Relaxed structures from a DFT study of these cases:
- TaCl5 adsorbed on a full inhibitor layer of butanethiol (bound by BuSH → C4H9* + S* + ½ H2; 2.7 per nm²) on bare W(110)
- the reaction TaCl5 → TaCl4* + Cl* at a full inhibitor layer of butanethiol (bound by BuSH → C4H9* + S* + ½ H2; 2.7 per nm²) on bare W(110)
- the reaction [S]* + TaCl5 → Cl* + [S]TaCl4* at a full inhibitor layer of butanethiol (bound by BuSH → C4H9* + S* + ½ H2; 2.7 per nm²) on bare W(110)
- TaCl5 adsorbed on a full inhibitor layer of butanethiol (bound by BuSH → C4H9* + S* + ½ H2; 2.7 per nm²), less one molecule per cell, on bare W(110)
- the reaction TaCl5 → TaCl4* + Cl* at a full inhibitor layer of butanethiol (bound by BuSH → C4H9* + S* + ½ H2; 2.7 per nm²), less one molecule per cell, on bare W(110)

They can include metastable forms and reference structures, such as a clean host or a free molecule. Learned potentials proposed many of the starting structures, and made any amorphous part.

A slab (C16H36S4W84), relaxed in r2SCAN+rVV10 with the first 42 atoms held:
140
Lattice="12.9382 0 0 -5.9863 11.47 0 0 0 25" pbc="T T F"
W 3.862 0.273 6
W 11.586 0.819 6
W 6.373 1.365 6
W 1.159 1.912 6
W 8.883 2.458 6
W 3.669 3.004 6
W -1.545 3.55 6
W 6.179 4.096 6
W 0.965 4.643 6
W 8.69 5.189 6
W 3.476 5.735 6
W -1.738 6.281 6
W 5.986 6.827 6
W 0.772 7.374 6
W 8.497 7.92 6
W 3.283 8.466 6
W -1.931 9.012 6
W 5.793 9.558 6
W 0.579 10.104 6
W -4.635 10.651 6
W 3.09 11.197 6
W 0 0 8.235
W 7.724 0.546 8.235
W 2.51 1.092 8.235
W 10.235 1.639 8.235
W 5.021 2.185 8.235
W -0.193 2.731 8.235
W 7.531 3.277 8.235
W 2.317 3.823 8.235
W 10.042 4.37 8.235
W 4.828 4.916 8.235
W -0.386 5.462 8.235
W 7.338 6.008 8.235
W 2.124 6.554 8.235
W -3.09 7.101 8.235
W 4.635 7.647 8.235
W -0.579 8.193 8.235
W 7.145 8.739 8.235
W 1.931 9.285 8.235
W -3.283 9.832 8.235
W 4.441 10.378 8.235
W -0.772 10.924 8.235
W -1.537 3.537 10.415
W 0.572 10.113 10.443
W 3.873 0.274 10.458
W 11.589 0.819 10.48
W 6.365 1.367 10.466
W 1.158 1.902 10.479
W 8.883 2.453 10.477
W 3.668 2.986 10.5
W 6.182 4.111 10.496
W 0.979 4.634 10.466
W 8.705 5.192 10.464
W 3.474 5.752 10.497
W -1.738 6.278 10.489
W 5.972 6.843 10.474
W 0.77 7.366 10.481
W 8.477 7.907 10.467
W 3.264 8.474 10.455
W -1.943 9 10.482
W 5.788 9.556 10.487
W -4.637 10.652 10.499
W 3.087 11.205 10.47
W 7.774 0.521 12.642
W -0.208 2.737 12.619
W 7.54 3.238 12.633
W 10.05 4.322 12.601
W -0.427 5.446 12.645
W 1.908 9.245 12.603
W -3.294 9.79 12.626
W 4.432 10.419 12.625
W -0.775 10.922 12.621
W 2.577 1.06 12.692
W 10.268 1.629 12.705
W 5.072 2.204 12.729
W 2.343 3.866 12.65
W 4.785 4.89 12.657
W 7.35 6.074 12.682
W 2.096 6.561 12.712
W -3.117 7.112 12.701
W 4.611 7.719 12.708
W -0.59 8.255 12.657
W 7.14 8.792 12.719
W -5.932 11.425 12.704
C 9.457 0.362 14.396
C 4.355 0.864 14.394
S 1.377 2.425 14.393
S 8.498 4.662 14.384
S 5.675 6.323 14.416
S -1.415 6.824 14.419
C 2.709 7.923 14.438
H 8.357 0.224 14.648
H 10.567 2.303 14.605
H 5.478 2.804 14.626
H 1.615 5.945 14.56
H 2.225 8.93 14.649
C 7.499 9.908 14.634
H 3.289 0.682 14.687
H -3.207 9.98 14.74
H 3.932 10.852 14.718
H -1.133 11.355 14.681
H 3.739 8.058 14.826
H 7.147 10.97 14.798
C 10.009 1.505 15.233
C 4.903 1.997 15.242
C 1.972 6.848 15.214
H 6.711 9.341 15.159
C -4.112 9.746 15.373
H 9.18 2.096 15.634
H 1.011 7.242 15.553
H -3.986 8.693 15.643
H 4.075 2.574 15.664
H 6.718 1.035 15.823
H 11.833 0.582 15.854
H 3.601 5.653 15.946
H 1.894 0.21 16.329
C 11.009 1.133 16.316
C 5.899 1.574 16.313
H -0.924 3.049 16.331
H 1.464 4.412 16.429
C 2.727 6.17 16.35
H 6.936 3.471 16.453
C -3.959 10.629 16.615
H 10.522 0.448 17.019
H 5.399 0.857 16.975
C 11.542 2.362 17.038
H 3.102 6.946 17.027
H -2.938 10.53 16.999
C 6.431 2.756 17.108
C 1.832 5.192 17.101
H 6.953 10.419 17.377
H 10.736 2.902 17.54
H 0.965 5.7 17.529
H 5.619 3.285 17.613
C -4.956 10.266 17.709
H -0.651 2.089 17.787
H 7.144 2.433 17.869
H 2.374 4.704 17.913
H 8.085 9.218 18
H -4.799 10.881 18.597

A slab (C16Cl5H36S4TaW84), relaxed in r2SCAN+rVV10 with the first 42 atoms held:
146
Lattice="12.9382 0 0 -5.9863 11.47 0 0 0 27.5" pbc="T T F"
W 3.862 0.273 6
W 11.586 0.819 6
W 6.373 1.365 6
W 1.159 1.912 6
W 8.883 2.458 6
W 3.669 3.004 6
W -1.545 3.55 6
W 6.179 4.096 6
W 0.965 4.643 6
W 8.69 5.189 6
W 3.476 5.735 6
W -1.738 6.281 6
W 5.986 6.827 6
W 0.772 7.374 6
W 8.497 7.92 6
W 3.283 8.466 6
W -1.931 9.012 6
W 5.793 9.558 6
W 0.579 10.104 6
W -4.635 10.651 6
W 3.09 11.197 6
W 0 0 8.235
W 7.724 0.546 8.235
W 2.51 1.092 8.235
W 10.235 1.639 8.235
W 5.021 2.185 8.235
W -0.193 2.731 8.235
W 7.531 3.277 8.235
W 2.317 3.823 8.235
W 10.042 4.37 8.235
W 4.828 4.916 8.235
W -0.386 5.462 8.235
W 7.338 6.008 8.235
W 2.124 6.554 8.235
W -3.09 7.101 8.235
W 4.635 7.647 8.235
W -0.579 8.193 8.235
W 7.145 8.739 8.235
W 1.931 9.285 8.235
W -3.283 9.832 8.235
W 4.441 10.378 8.235
W -0.772 10.924 8.235
W -1.553 3.556 10.429
W 0.583 10.107 10.437
W 3.893 0.266 10.451
W 11.588 0.823 10.475
W 6.372 1.359 10.461
W 1.16 1.911 10.461
W 8.879 2.455 10.469
W 3.675 3.018 10.508
W 6.167 4.099 10.514
W 0.97 4.641 10.454
W 8.698 5.19 10.463
W 3.469 5.731 10.524
W -1.742 6.289 10.481
W 5.968 6.829 10.474
W 0.776 7.367 10.479
W 8.481 7.921 10.474
W 3.278 8.464 10.462
W -1.939 9.013 10.484
W 5.795 9.57 10.474
W -4.638 10.65 10.49
W 3.097 11.197 10.471
W 2.526 1.049 12.542
W 7.794 0.511 12.612
W -0.245 2.785 12.59
W 7.499 3.213 12.637
W 10.012 4.348 12.627
W -0.41 5.445 12.637
W -0.578 8.252 12.645
W 7.165 8.758 12.62
W 1.921 9.232 12.612
W 4.472 10.417 12.644
W -0.774 10.918 12.628
W 0.03 0.025 12.736
W 10.252 1.643 12.689
W 2.302 3.789 12.719
W 4.838 4.906 12.689
W 7.401 6.035 12.697
W 2.104 6.572 12.714
W -3.093 7.133 12.664
W 4.652 7.722 12.7
W -3.315 9.857 12.727
W 5.06 2.104 12.816
S 1.158 1.915 14.329
C 9.463 0.358 14.376
S -1.407 6.792 14.382
C -5.095 9.888 14.441
S 8.331 4.529 14.487
S 5.765 6.351 14.476
C 2.665 7.942 14.463
H 8.376 0.234 14.649
H 10.629 2.266 14.597
Cl 3.972 3.602 14.59
H 1.621 5.951 14.574
H -0.881 11.039 14.613
C 5.048 0.718 14.66
H 2.187 8.954 14.663
H 3.932 10.835 14.686
H 7.194 10.78 14.705
H -3.067 10.677 14.792
H 3.688 8.066 14.865
H 7.243 9.057 14.879
H 4.042 0.827 15.081
C 10.066 1.469 15.223
C 1.91 6.879 15.226
H 6.921 1.629 15.337
C -3.832 10.026 15.291
H 0.917 7.248 15.496
H -3.379 9.05 15.452
H 9.271 2.072 15.669
H 11.865 0.447 15.756
C 6.061 1.093 15.758
H 1.105 10.676 15.913
H 3.611 5.924 16.131
C 11.085 1.025 16.262
H -0.798 2.917 16.318
H 1.661 4.333 16.337
H 5.583 1.812 16.431
C 2.622 6.276 16.425
H 1.372 0.169 16.496
Ta 7.241 5.656 16.484
Cl 9.141 7.002 16.569
C 0.572 11.371 16.576
C -4.163 10.654 16.653
H 10.59 0.337 16.957
C 11.693 2.2 17.012
H -0.283 10.805 16.956
C 1.82 5.146 17.053
H -4.934 10.016 17.1
H 3.733 0.03 17.232
H 2.79 7.078 17.153
Cl 5.447 4.365 17.263
H 8.307 0.907 17.382
H 0.837 5.492 17.38
Cl 6.173 7.505 17.481
H 10.935 2.731 17.59
C -2.976 10.766 17.591
C 7.451 0.327 17.733
H -0.464 1.867 17.698
H -2.467 9.805 17.697
Cl 8.486 4.168 17.798
H 2.343 4.732 17.916
H 1.843 10.936 18.288
H 6.903 0.965 18.43
H -3.3 11.083 18.584

A slab (C16ClH36S3W84), relaxed in r2SCAN+rVV10 with the first 42 atoms held:
140
Lattice="12.9382 0 0 -5.9863 11.47 0 0 0 27.5" pbc="T T F"
W 3.862 0.273 6
W 11.586 0.819 6
W 6.373 1.365 6
W 1.159 1.912 6
W 8.883 2.458 6
W 3.669 3.004 6
W -1.545 3.55 6
W 6.179 4.096 6
W 0.965 4.643 6
W 8.69 5.189 6
W 3.476 5.735 6
W -1.738 6.281 6
W 5.986 6.827 6
W 0.772 7.374 6
W 8.497 7.92 6
W 3.283 8.466 6
W -1.931 9.012 6
W 5.793 9.558 6
W 0.579 10.104 6
W -4.635 10.651 6
W 3.09 11.197 6
W 0 0 8.235
W 7.724 0.546 8.235
W 2.51 1.092 8.235
W 10.235 1.639 8.235
W 5.021 2.185 8.235
W -0.193 2.731 8.235
W 7.531 3.277 8.235
W 2.317 3.823 8.235
W 10.042 4.37 8.235
W 4.828 4.916 8.235
W -0.386 5.462 8.235
W 7.338 6.008 8.235
W 2.124 6.554 8.235
W -3.09 7.101 8.235
W 4.635 7.647 8.235
W -0.579 8.193 8.235
W 7.145 8.739 8.235
W 1.931 9.285 8.235
W -3.283 9.832 8.235
W 4.441 10.378 8.235
W -0.772 10.924 8.235
W -1.555 3.551 10.446
W 8.711 5.188 10.437
W 8.473 7.914 10.448
W 3.268 8.468 10.444
W 0.57 10.104 10.443
W 3.892 0.276 10.454
W 11.587 0.822 10.483
W 6.365 1.361 10.468
W 1.165 1.905 10.481
W 8.877 2.46 10.47
W 3.676 3.01 10.53
W 6.166 4.09 10.504
W 0.983 4.635 10.454
W 3.477 5.735 10.524
W -1.735 6.285 10.467
W 5.988 6.835 10.479
W 0.768 7.365 10.485
W -1.936 9.001 10.481
W 5.794 9.558 10.498
W -4.649 10.638 10.493
W 3.09 11.204 10.469
W 7.771 0.514 12.61
W 2.533 1.006 12.593
W -0.226 2.751 12.612
W 7.546 3.278 12.595
W 10.01 4.365 12.599
W -0.365 5.413 12.624
W 7.382 5.996 12.628
W -3.153 7.115 12.641
W 1.89 9.24 12.605
W -3.281 9.816 12.607
W 4.411 10.447 12.623
W 10.246 1.674 12.723
W 2.337 3.791 12.738
W 4.875 4.958 12.691
W 2.096 6.557 12.724
W 4.535 7.752 12.688
W -0.611 8.213 12.669
W -0.772 10.918 12.652
W -5.948 11.427 12.742
W 5.053 2.119 12.815
W 7.111 8.77 12.767
C 9.43 0.414 14.412
S 1.226 1.999 14.36
S -1.564 6.572 14.366
S 5.964 6.725 14.377
C 2.682 7.93 14.448
H 10.584 2.338 14.592
Cl 4.097 3.689 14.649
H 1.67 5.931 14.623
H -0.96 11.049 14.641
H 8.337 0.286 14.659
C 4.955 0.726 14.675
H 2.197 8.937 14.652
C 7.234 9.901 14.689
H 3.906 10.906 14.731
H 3.717 8.07 14.826
H 6.961 11.004 14.755
H -3.545 10.13 14.963
H 3.937 0.818 15.073
C 9.998 1.558 15.234
H 6.382 9.481 15.241
H 6.806 1.676 15.344
C 1.958 6.865 15.25
C -4.435 9.75 15.522
H 9.18 2.174 15.617
H 0.973 7.232 15.551
H -4.243 8.688 15.705
C 5.946 1.147 15.778
H 11.8 0.613 15.898
H 0.997 10.743 15.976
H 3.712 5.963 16.103
C 10.989 1.203 16.331
H -0.884 3.086 16.276
H 5.449 1.876 16.428
H 1.788 4.342 16.405
C 2.726 6.297 16.436
H 1.275 0.093 16.645
C 0.469 11.453 16.627
C -4.498 10.507 16.849
C 11.549 2.447 17.006
H -0.381 10.897 17.034
H 10.484 0.558 17.06
C 1.969 5.16 17.108
H 2.897 7.115 17.146
H -2.39 10.853 17.125
H 8.211 1.008 17.385
H 7.586 10.12 17.417
H 10.754 3.036 17.471
H 0.997 5.499 17.475
C -3.219 10.389 17.662
C 7.359 0.439 17.763
H -0.664 2.186 17.779
H -2.955 9.343 17.838
H 2.528 4.755 17.953
H 1.761 11.062 18.333
H 6.816 1.087 18.456
H -3.308 10.884 18.63

A molecule (Cl4STa, net moment 1 μB), relaxed in r2SCAN+rVV10:
6
Cl4STa
S -0.148 0.007 -2.179
Ta 0.008 0 0.11
Cl -0.233 -1.939 1.265
Cl 0.403 1.93 1.236
Cl -2.28 0.375 -0.061
Cl 2.25 -0.373 -0.371

A slab (C12Cl5H27S3TaW84), relaxed in r2SCAN+rVV10 with the first 42 atoms held:
132
Lattice="12.9382 0 0 -5.9863 11.47 0 0 0 25" pbc="T T F"
W 3.862 0.273 6
W 11.586 0.819 6
W 6.373 1.365 6
W 1.159 1.912 6
W 8.883 2.458 6
W 3.669 3.004 6
W -1.545 3.55 6
W 6.179 4.096 6
W 0.965 4.643 6
W 8.69 5.189 6
W 3.476 5.735 6
W -1.738 6.281 6
W 5.986 6.827 6
W 0.772 7.374 6
W 8.497 7.92 6
W 3.283 8.466 6
W -1.931 9.012 6
W 5.793 9.558 6
W 0.579 10.104 6
W -4.635 10.651 6
W 3.09 11.197 6
W 0 0 8.235
W 7.724 0.546 8.235
W 2.51 1.092 8.235
W 10.235 1.639 8.235
W 5.021 2.185 8.235
W -0.193 2.731 8.235
W 7.531 3.277 8.235
W 2.317 3.823 8.235
W 10.042 4.37 8.235
W 4.828 4.916 8.235
W -0.386 5.462 8.235
W 7.338 6.008 8.235
W 2.124 6.554 8.235
W -3.09 7.101 8.235
W 4.635 7.647 8.235
W -0.579 8.193 8.235
W 7.145 8.739 8.235
W 1.931 9.285 8.235
W -3.283 9.832 8.235
W 4.441 10.378 8.235
W -0.772 10.924 8.235
W -1.534 3.545 10.424
W 5.96 6.821 10.424
W 5.799 9.559 10.448
W 0.577 10.113 10.432
W 3.87 0.254 10.466
W 11.596 0.821 10.478
W 6.395 1.373 10.456
W 1.181 1.906 10.506
W 8.883 2.463 10.484
W 3.676 3.024 10.493
W 6.181 4.088 10.496
W 0.978 4.637 10.485
W 8.675 5.184 10.492
W 3.458 5.732 10.492
W -1.744 6.28 10.502
W 0.768 7.374 10.49
W 8.494 7.92 10.467
W 3.276 8.465 10.46
W -1.946 9.004 10.487
W -4.625 10.653 10.488
W 3.1 11.207 10.472
W 7.79 0.509 12.603
W 2.546 1.132 12.649
W 5.07 2.17 12.629
W -0.209 2.78 12.627
W 10.068 4.27 12.612
W 7.289 6.037 12.609
W 4.607 7.724 12.617
W -0.57 8.278 12.649
W 7.115 8.671 12.585
W 1.908 9.258 12.617
W 4.464 10.436 12.625
W -0.773 10.901 12.622
W 10.263 1.638 12.714
W 4.811 4.932 12.721
W -0.408 5.44 12.669
W 2.12 6.604 12.71
W -3.105 7.062 12.738
W -3.337 9.799 12.735
W 6.957 11.421 12.713
W 7.536 3.282 12.8
W 2.373 3.898 12.795
S 0.838 1.487 14.347
S 8.798 5.367 14.339
C 2.914 7.98 14.346
C 9.447 0.341 14.391
S -1.297 6.892 14.416
C -5.036 9.787 14.387
H 2.497 9.021 14.575
H 8.368 0.237 14.697
H 10.795 2.111 14.666
H 3.996 8.094 14.658
H 7.346 8.861 14.708
H -2.771 9.885 14.65
H 7.206 10.607 14.699
H 3.911 10.806 14.664
H 1.51 6.325 14.761
Cl 4.791 0.703 14.875
Ta 4.595 3.224 14.999
Cl 5.268 5.534 15.174
C -3.776 9.936 15.226
C 10.116 1.4 15.261
Cl 7.091 2.852 15.253
Cl 2.317 3.875 15.348
C 2.23 7.019 15.302
H -3.74 10.946 15.643
H 9.362 2.071 15.67
H 2.968 6.356 15.745
H 11.76 0.197 15.949
H -3.647 7.897 15.897
H 0.655 8.344 15.919
C -3.623 8.899 16.334
C 10.997 0.854 16.379
C 1.413 7.71 16.389
H -1.469 9.03 16.481
H -0.68 2.608 16.56
H 0.084 6.055 16.831
H 2.093 8.377 16.932
H 10.366 0.228 17.021
H -4.497 8.984 16.989
C -2.345 9.112 17.13
C 11.641 1.966 17.193
Cl 4.611 2.886 17.398
C 0.777 6.719 17.352
H -2.328 10.101 17.593
H 10.88 2.591 17.664
H 1.537 6.099 17.833
H -2.247 8.364 17.918
H -0.659 1.561 17.979
H 0.22 7.239 18.133

A slab (C12Cl5H27S3TaW84), relaxed in r2SCAN+rVV10 with the first 42 atoms held:
132
Lattice="12.9382 0 0 -5.9863 11.47 0 0 0 25" pbc="T T F"
W 3.862 0.273 6
W 11.586 0.819 6
W 6.373 1.365 6
W 1.159 1.912 6
W 8.883 2.458 6
W 3.669 3.004 6
W -1.545 3.55 6
W 6.179 4.096 6
W 0.965 4.643 6
W 8.69 5.189 6
W 3.476 5.735 6
W -1.738 6.281 6
W 5.986 6.827 6
W 0.772 7.374 6
W 8.497 7.92 6
W 3.283 8.466 6
W -1.931 9.012 6
W 5.793 9.558 6
W 0.579 10.104 6
W -4.635 10.651 6
W 3.09 11.197 6
W 0 0 8.235
W 7.724 0.546 8.235
W 2.51 1.092 8.235
W 10.235 1.639 8.235
W 5.021 2.185 8.235
W -0.193 2.731 8.235
W 7.531 3.277 8.235
W 2.317 3.823 8.235
W 10.042 4.37 8.235
W 4.828 4.916 8.235
W -0.386 5.462 8.235
W 7.338 6.008 8.235
W 2.124 6.554 8.235
W -3.09 7.101 8.235
W 4.635 7.647 8.235
W -0.579 8.193 8.235
W 7.145 8.739 8.235
W 1.931 9.285 8.235
W -3.283 9.832 8.235
W 4.441 10.378 8.235
W -0.772 10.924 8.235
W 3.879 0.259 10.445
W -1.558 3.551 10.419
W 5.966 6.827 10.422
W 11.598 0.82 10.461
W 6.372 1.36 10.478
W 1.164 1.907 10.464
W 8.866 2.446 10.499
W 3.656 3.005 10.49
W 6.174 4.087 10.503
W 0.961 4.638 10.46
W 8.675 5.184 10.505
W 3.463 5.727 10.485
W -1.746 6.288 10.506
W 0.772 7.369 10.483
W 8.492 7.913 10.48
W 3.28 8.465 10.462
W -1.937 9.004 10.502
W 5.811 9.562 10.462
W 0.588 10.124 10.455
W -4.63 10.652 10.487
W 3.11 11.203 10.461
W 2.573 1.016 12.597
W -0.23 2.792 12.596
W 10.019 4.288 12.628
W 4.856 4.975 12.621
W 7.1 8.693 12.595
W 1.955 9.228 12.589
W 4.487 10.428 12.604
W 0.066 0.03 12.716
W 7.807 0.495 12.714
W 10.286 1.652 12.697
W 4.995 2.151 12.703
W 2.311 3.781 12.684
W -0.431 5.447 12.652
W 7.264 6.017 12.655
W 2.125 6.551 12.702
W 4.623 7.676 12.653
W -0.549 8.258 12.657
W -3.329 9.821 12.721
W -0.739 10.948 12.735
W 7.47 3.202 12.801
W -3.095 7.078 12.753
C 9.617 0.298 14.305
S 1.169 1.924 14.333
C -5.106 9.917 14.348
S 8.844 5.515 14.36
S -1.264 6.845 14.423
C 2.856 7.898 14.378
Cl 4.046 3.73 14.512
H 8.484 0.175 14.567
H 10.724 2.226 14.577
H 1.785 5.939 14.626
H 2.437 8.922 14.63
H 4.049 10.762 14.636
H 3.935 7.983 14.704
H 7.16 9.052 14.652
H -2.932 9.58 14.744
H 7.197 10.795 14.676
Ta 6.15 0.981 15.026
Cl -0.551 10.077 15.088
C 10.167 1.4 15.184
C 2.149 6.862 15.231
C -3.89 9.893 15.267
Cl 7.163 3.153 15.423
H 9.348 1.962 15.631
H 1.203 7.273 15.593
H -3.673 10.894 15.648
H 12.008 0.465 15.785
H 3.937 5.939 15.987
H 8.682 7.901 15.985
C 11.166 0.985 16.251
H -0.812 2.925 16.389
H 1.977 4.35 16.405
C 2.972 6.281 16.373
C -4.063 8.89 16.412
Cl 4.297 1.326 16.454
Cl 7.605 0.202 16.794
H 10.664 0.267 16.908
H -2.001 8.415 16.883
C 11.66 2.185 17.046
H 7.968 9.184 16.953
C 2.242 5.157 17.094
H 3.187 7.101 17.067
C -2.883 8.833 17.369
H 1.318 5.521 17.548
H 10.83 2.672 17.563
H -2.621 9.828 17.737
H -0.539 1.889 17.791
H 2.862 4.727 17.881
H -3.122 8.204 18.227

A slab (C12Cl5H27S3TaW84), relaxed in r2SCAN+rVV10 with the first 42 atoms held:
132
Lattice="12.9382 0 0 -5.9863 11.47 0 0 0 25" pbc="T T F"
W 3.862 0.273 6
W 11.586 0.819 6
W 6.373 1.365 6
W 1.159 1.912 6
W 8.883 2.458 6
W 3.669 3.004 6
W -1.545 3.55 6
W 6.179 4.096 6
W 0.965 4.643 6
W 8.69 5.189 6
W 3.476 5.735 6
W -1.738 6.281 6
W 5.986 6.827 6
W 0.772 7.374 6
W 8.497 7.92 6
W 3.283 8.466 6
W -1.931 9.012 6
W 5.793 9.558 6
W 0.579 10.104 6
W -4.635 10.651 6
W 3.09 11.197 6
W 0 0 8.235
W 7.724 0.546 8.235
W 2.51 1.092 8.235
W 10.235 1.639 8.235
W 5.021 2.185 8.235
W -0.193 2.731 8.235
W 7.531 3.277 8.235
W 2.317 3.823 8.235
W 10.042 4.37 8.235
W 4.828 4.916 8.235
W -0.386 5.462 8.235
W 7.338 6.008 8.235
W 2.124 6.554 8.235
W -3.09 7.101 8.235
W 4.635 7.647 8.235
W -0.579 8.193 8.235
W 7.145 8.739 8.235
W 1.931 9.285 8.235
W -3.283 9.832 8.235
W 4.441 10.378 8.235
W -0.772 10.924 8.235
W -1.534 3.545 10.424
W 5.96 6.822 10.425
W 5.798 9.559 10.449
W 0.577 10.112 10.432
W 3.87 0.254 10.466
W 11.596 0.821 10.478
W 6.395 1.373 10.455
W 1.181 1.907 10.506
W 8.883 2.464 10.483
W 3.677 3.024 10.494
W 6.181 4.087 10.496
W 0.978 4.637 10.486
W 8.675 5.185 10.493
W 3.459 5.732 10.492
W -1.745 6.281 10.502
W 0.769 7.373 10.489
W 8.494 7.921 10.468
W 3.276 8.464 10.46
W -1.946 9.004 10.486
W -4.625 10.653 10.489
W 3.099 11.207 10.472
W 7.791 0.51 12.602
W 2.543 1.131 12.647
W 5.07 2.167 12.633
W -0.212 2.783 12.626
W 10.067 4.271 12.613
W 7.29 6.037 12.612
W 4.608 7.723 12.618
W -0.568 8.278 12.648
W 7.116 8.673 12.587
W 1.909 9.255 12.616
W 4.463 10.435 12.625
W -0.774 10.901 12.622
W 10.261 1.638 12.713
W 4.813 4.93 12.721
W -0.408 5.442 12.668
W 2.122 6.601 12.71
W -3.103 7.065 12.739
W -3.334 9.804 12.733
W 6.955 11.422 12.712
W 7.536 3.28 12.8
W 2.374 3.895 12.795
S 0.833 1.492 14.346
S 8.804 5.378 14.339
C 2.916 7.977 14.346
C 9.446 0.34 14.388
S -1.295 6.896 14.417
C -5.031 9.793 14.389
H 2.499 9.019 14.573
H 8.365 0.234 14.693
H 10.79 2.112 14.668
H 3.998 8.092 14.656
H 7.353 8.865 14.712
H -2.766 9.883 14.65
H 7.211 10.611 14.704
H 3.909 10.805 14.663
H 1.513 6.323 14.764
Cl 4.829 0.697 14.88
Ta 4.609 3.221 15.002
Cl 5.273 5.536 15.174
C -3.769 9.943 15.226
C 10.11 1.398 15.261
Cl 7.104 2.867 15.255
C 2.233 7.018 15.304
Cl 2.33 3.869 15.35
H -3.729 10.955 15.638
H 9.353 2.068 15.668
H 2.972 6.356 15.748
H -3.644 7.906 15.905
H 0.659 8.345 15.919
H 11.762 0.211 15.958
C -3.62 8.91 16.339
C 10.986 0.855 16.382
C 1.416 7.711 16.39
H -1.466 9.04 16.49
H -0.712 2.621 16.588
H 0.087 6.057 16.835
H 2.097 8.379 16.932
H 10.356 0.217 17.014
H -4.495 8.998 16.992
C -2.343 9.122 17.137
C 11.604 1.973 17.208
Cl 4.637 2.879 17.399
C 0.78 6.722 17.355
H -2.326 10.112 17.599
H 10.826 2.59 17.665
H 1.54 6.103 17.836
H -2.247 8.376 17.926
H -0.709 1.573 18.007
H 0.224 7.243 18.134

A slab (C12H27S3W84), relaxed in r2SCAN+rVV10 with the first 42 atoms held:
126
Lattice="12.9382 0 0 -5.9863 11.47 0 0 0 25" pbc="T T F"
W 3.862 0.273 6
W 11.586 0.819 6
W 6.373 1.365 6
W 1.159 1.912 6
W 8.883 2.458 6
W 3.669 3.004 6
W -1.545 3.55 6
W 6.179 4.096 6
W 0.965 4.643 6
W 8.69 5.189 6
W 3.476 5.735 6
W -1.738 6.281 6
W 5.986 6.827 6
W 0.772 7.374 6
W 8.497 7.92 6
W 3.283 8.466 6
W -1.931 9.012 6
W 5.793 9.558 6
W 0.579 10.104 6
W -4.635 10.651 6
W 3.09 11.197 6
W 0 0 8.235
W 7.724 0.546 8.235
W 2.51 1.092 8.235
W 10.235 1.639 8.235
W 5.021 2.185 8.235
W -0.193 2.731 8.235
W 7.531 3.277 8.235
W 2.317 3.823 8.235
W 10.042 4.37 8.235
W 4.828 4.916 8.235
W -0.386 5.462 8.235
W 7.338 6.008 8.235
W 2.124 6.554 8.235
W -3.09 7.101 8.235
W 4.635 7.647 8.235
W -0.579 8.193 8.235
W 7.145 8.739 8.235
W 1.931 9.285 8.235
W -3.283 9.832 8.235
W 4.441 10.378 8.235
W -0.772 10.924 8.235
W 3.881 0.249 10.443
W -1.543 3.546 10.416
W 5.972 6.844 10.437
W 11.593 0.82 10.489
W 6.379 1.378 10.466
W 1.167 1.9 10.464
W 8.876 2.459 10.486
W 3.669 2.993 10.478
W 6.177 4.103 10.48
W 0.977 4.631 10.466
W 8.685 5.207 10.485
W 3.469 5.731 10.482
W -1.744 6.281 10.498
W 0.774 7.369 10.497
W 8.489 7.922 10.488
W 3.275 8.466 10.476
W -1.953 8.979 10.505
W 5.787 9.563 10.458
W 0.582 10.112 10.461
W -4.63 10.65 10.492
W 3.093 11.206 10.482
W 2.586 1.075 12.616
W 5.054 2.18 12.623
W -0.244 2.801 12.609
W 2.328 3.822 12.644
W 10.05 4.312 12.599
W 4.799 4.867 12.623
W 7.226 6.017 12.628
W 4.648 7.671 12.642
W 4.477 10.45 12.645
W -0.737 10.916 12.589
W 0.017 0.022 12.663
W 7.761 0.528 12.666
W 10.219 1.639 12.716
W 7.506 3.301 12.693
W -0.434 5.45 12.655
W 2.143 6.522 12.717
W -0.555 8.243 12.671
W 7.142 8.742 12.654
W 1.929 9.218 12.65
W -3.295 9.824 12.719
W -3.158 7.085 12.821
S 1.04 1.715 14.336
C 9.433 0.363 14.41
S 8.555 4.984 14.368
S -1.286 6.822 14.446
C 2.983 7.821 14.373
C -4.187 8.693 14.467
H 10.596 2.269 14.636
H -2.966 10.584 14.561
H 8.349 0.212 14.698
H 1.73 5.995 14.691
H 4.072 7.964 14.66
H 7.644 8.626 14.703
H 2.521 8.82 14.662
H 3.93 10.851 14.705
H -3.805 7.731 14.872
C -3.565 9.852 15.233
C 10.026 1.479 15.258
C 2.394 6.738 15.269
H 3.199 6.1 15.64
H -4.362 10.507 15.598
H 9.218 2.079 15.686
H 11.81 0.445 15.828
H -1.681 9.058 15.889
H 0.743 7.899 15.99
C 11.026 1.035 16.315
C -2.572 9.502 16.338
H -0.818 2.901 16.356
C 1.52 7.252 16.406
H 0.271 5.493 16.566
H -2.252 10.442 16.799
H 10.511 0.366 17.014
H -3.348 7.578 16.984
C 11.631 2.218 17.056
H 2.149 7.877 17.05
C 0.898 6.117 17.206
C -3.154 8.572 17.394
H 10.861 2.78 17.59
H 1.668 5.48 17.648
H -0.56 1.894 17.781
H -4.093 8.961 17.794
H 0.271 6.499 18.013
H -2.461 8.451 18.228
